Relaxed surfaces of Nb2Te (C2/m)

Miller indices refer to the conventional cell with roughly a = 14.5 Å, b = 3.5 Å, c = 9.7 Å, beta = 92.3°. A slab's termination, or an adsorbate's site, needn't be the most stable one. Unless it was free, the lattice is the bulk crystal's, which may come from another functional.

A (112) slab (32 Nb and 16 Te atoms), relaxed in r2SCAN+rVV10 with the first 19 atoms held:
48
Lattice="7.593 0 0 1.4164 11.8438 0 0 0 25.6899" pbc="T T F"
Nb 3.414 0.46 10.707
Nb 4.781 9.394 10.832
Nb 4.787 6.426 10.933
Te 0.974 2.188 11.228
Nb 2.163 11.213 11.367
Nb 2.102 8.435 11.584
Te 2.252 5.636 11.847
Te 5.13 2.228 12.473
Nb 6.696 11.273 12.736
Nb 6.636 8.495 12.953
Te 6.408 5.676 13.092
Nb 2.595 1.438 13.388
Nb 4.017 10.314 13.488
Nb 3.967 7.404 13.614
Nb 3.973 4.437 13.714
Te 0.16 0.198 14.01
Nb 1.349 9.223 14.149
Nb 1.288 6.446 14.366
Te 1.438 3.647 14.629
Te 7.936 9.625 7.195
Nb 6.738 0.457 7.643
Te 6.777 3.253 7.714
Te 2.43 4.16 7.907
Nb 4.264 2.059 8.213
Nb 5.505 11.313 8.178
Nb 5.599 8.618 8.41
Nb 1.494 1.327 8.655
Nb 4.881 5.119 8.725
Te 3.139 7.562 8.869
Nb 2.904 10.438 8.881
Nb 6.157 1.309 10.018
Nb 7.507 10.308 10.101
Te 7.29 7.494 10.249
Nb 3.547 3.493 10.469
Te 4.428 0.289 15.342
Nb 5.936 9.27 15.551
Nb 5.954 6.404 15.661
Nb 3.269 11.307 16.079
Nb 3.302 8.281 16.158
Nb 3.265 2.598 16.32
Nb 3.166 5.476 16.252
Nb 8.274 7.182 16.825
Nb 0.58 4.482 17.045
Te 8.541 9.928 17.015
Te 5.406 4.14 17.443
Te 1.199 1.733 17.807
Nb 5.108 7.099 17.906
Te 4.726 9.832 18.135

A (51-2) slab (48 Nb and 24 Te atoms), relaxed in r2SCAN+rVV10:
72
Lattice="11.4809 0 0 -5.5225 10.5728 0 0 0 26.0423" pbc="T T F"
Te 8.639 0.132 6.912
Te 8.32 3.94 7.375
Te 2.665 0.757 7.629
Te 1.898 5.064 7.703
Nb -0.168 0.382 7.84
Nb 6.479 6.255 7.814
Nb 4.673 8.478 7.767
Nb -3.903 8.812 8.205
Nb -2.312 6.604 8.352
Nb -0.642 4.168 8.456
Nb 0.552 7.22 8.797
Nb -1.005 9.501 8.928
Te 6.153 1.216 9.302
Nb 8.928 1.803 9.293
Nb 2.106 9.398 9.407
Nb 3.582 6.904 9.564
Te 5.281 4.635 9.724
Te 0.137 2.051 10.027
Nb 8.113 4.904 10.139
Nb 4.938 9.842 10.096
Nb 6.443 7.365 10.204
Nb -3.615 10.41 10.57
Nb -2.173 7.91 10.69
Te -0.64 5.526 10.751
Te 3.374 2.157 11.391
Nb -0.608 10.415 11.533
Nb 0.765 7.924 11.571
Nb 6.063 2.826 11.713
Te 2.521 5.663 11.793
Nb 7.716 0.242 11.894
Te 8.823 2.882 11.974
Nb 3.671 8.351 12.107
Nb 5.254 5.832 12.338
Nb 10.641 0.799 12.539
Te 7.995 6.437 12.62
Nb 6.559 8.877 12.569
Te 0.654 3.203 13.422
Nb 2.091 0.763 13.474
Nb -1.991 8.841 13.503
Nb 3.396 3.809 13.704
Nb 4.979 1.289 13.935
Te -0.173 6.759 14.068
Nb 0.934 9.399 14.148
Te 6.129 3.978 14.25
Nb 2.587 6.814 14.329
Nb 7.884 1.717 14.472
Nb 3.735 9.798 14.509
Te 5.276 7.484 14.651
Te 9.289 4.114 15.291
Nb -0.658 1.731 15.353
Nb -4.739 9.803 15.472
Nb 2.207 2.276 15.838
Nb 0.537 4.737 15.903
Nb -1.81 10.372 15.946
Te -2.968 7.59 16.015
Te 3.369 5.006 16.318
Nb 5.068 2.737 16.478
Nb 6.544 0.243 16.635
Nb -0.278 7.838 16.75
Te 2.496 8.425 16.74
Nb 9.655 0.14 17.114
Nb 8.097 2.42 17.245
Nb -2.189 5.473 17.587
Nb -0.52 3.036 17.69
Nb 1.072 0.829 17.837
Nb 2.171 3.386 18.228
Nb -2.663 9.259 18.202
Nb 3.977 1.163 18.275
Te 6.751 4.577 18.34
Te 5.984 8.883 18.413
Te 0.33 5.701 18.668
Te 0.01 9.509 19.13

A (51-2) slab (72 Nb and 36 Te atoms), relaxed in r2SCAN+rVV10:
108
Lattice="11.4809 0 0 -5.5225 10.5728 0 0 0 32.2249" pbc="T T F"
Te 8.712 0.105 6.961
Te 8.348 3.861 7.427
Te 2.731 0.673 7.654
Te 1.946 4.955 7.719
Nb 6.506 6.19 7.832
Nb 4.701 8.4 7.803
Nb -0.096 0.315 7.861
Nb -3.859 8.729 8.213
Nb -2.288 6.525 8.381
Nb -0.598 4.071 8.464
Nb 0.625 7.144 8.787
Nb -0.932 9.412 8.931
Te 6.202 1.137 9.338
Nb 8.965 1.75 9.39
Nb 2.175 9.321 9.408
Nb 3.617 6.818 9.615
Te 5.323 4.554 9.745
Te 0.196 1.984 10.062
Nb 4.984 9.778 10.103
Nb 8.142 4.819 10.191
Nb 6.488 7.297 10.23
Nb -3.561 10.342 10.587
Te -0.592 5.46 10.73
Nb -2.117 7.858 10.695
Te 3.44 2.046 11.456
Nb 0.853 7.844 11.561
Nb -0.537 10.317 11.551
Nb 6.136 2.752 11.728
Nb 7.772 0.213 11.916
Te 2.59 5.562 11.855
Te 8.894 2.865 12.094
Nb 3.724 8.306 12.131
Nb 5.331 5.748 12.354
Nb 10.681 0.753 12.546
Te 8.058 6.396 12.644
Nb 6.634 8.866 12.561
Nb 2.224 0.602 13.577
Te 0.719 2.962 13.563
Nb -1.884 8.796 13.577
Nb 3.429 3.674 13.766
Te -0.12 6.591 13.941
Nb 5.026 1.215 14.008
Nb 1.024 9.324 14.133
Te 6.17 3.901 14.264
Nb 2.609 6.787 14.383
Nb 7.94 1.727 14.529
Nb 3.844 9.918 14.524
Te 5.311 7.497 14.592
Nb -0.538 1.535 15.646
Te -2.017 3.93 15.6
Nb -4.616 9.749 15.606
Nb 0.682 4.648 15.793
Te -2.852 7.555 15.945
Nb 2.287 2.168 16.066
Nb -1.711 10.269 16.159
Te 3.428 4.883 16.28
Nb -0.106 7.789 16.431
Nb 6.636 0.33 16.579
Nb 5.192 2.688 16.619
Te 2.593 8.508 16.625
Te 6.746 4.94 17.633
Nb 9.639 0.138 17.696
Nb 8.213 2.519 17.701
Nb -2.034 5.65 17.842
Te 5.887 8.537 17.961
Nb -0.449 3.114 18.092
Nb 1.072 0.65 18.217
Te 0.696 5.846 18.284
Nb -2.853 8.764 18.459
Nb 3.874 1.263 18.648
Nb 2.46 3.641 18.648
Te -0.144 9.476 18.662
Te 3.999 6.042 19.58
Nb 6.899 1.112 19.679
Nb 5.423 3.572 19.664
Nb 6.725 6.689 19.87
Nb 8.333 4.132 20.094
Te 3.162 9.572 20.131
Nb 9.807 1.652 20.309
Te -2.014 6.876 20.37
Nb 5.921 9.685 20.497
Nb 1.113 2.121 20.674
Nb -0.277 4.593 20.664
Te -2.864 10.391 20.769
Nb 2.693 4.579 21.53
Te 1.168 6.978 21.495
Nb 4.137 2.095 21.638
Nb 5.569 5.14 21.995
Nb 3.914 7.618 22.034
Nb 7.073 2.659 22.122
Te 0.379 10.453 22.163
Te 6.733 7.883 22.48
Nb 8.44 5.62 22.609
Nb 8.615 0.115 22.835
Nb -1.599 3.116 22.817
Te -0.104 0.727 22.887
Nb 1.507 3.026 23.294
Nb -0.049 5.293 23.438
Nb 2.864 5.913 23.844
Nb 1.174 8.366 23.761
Nb 4.435 3.708 24.012
Nb 6.194 1.55 24.364
Nb 7.355 4.037 24.422
Nb 5.551 6.248 24.393
Te -1.37 7.482 24.506
Te 3.368 1.191 24.57
Te 3.708 8.576 24.798
Te 8.867 1.759 25.264
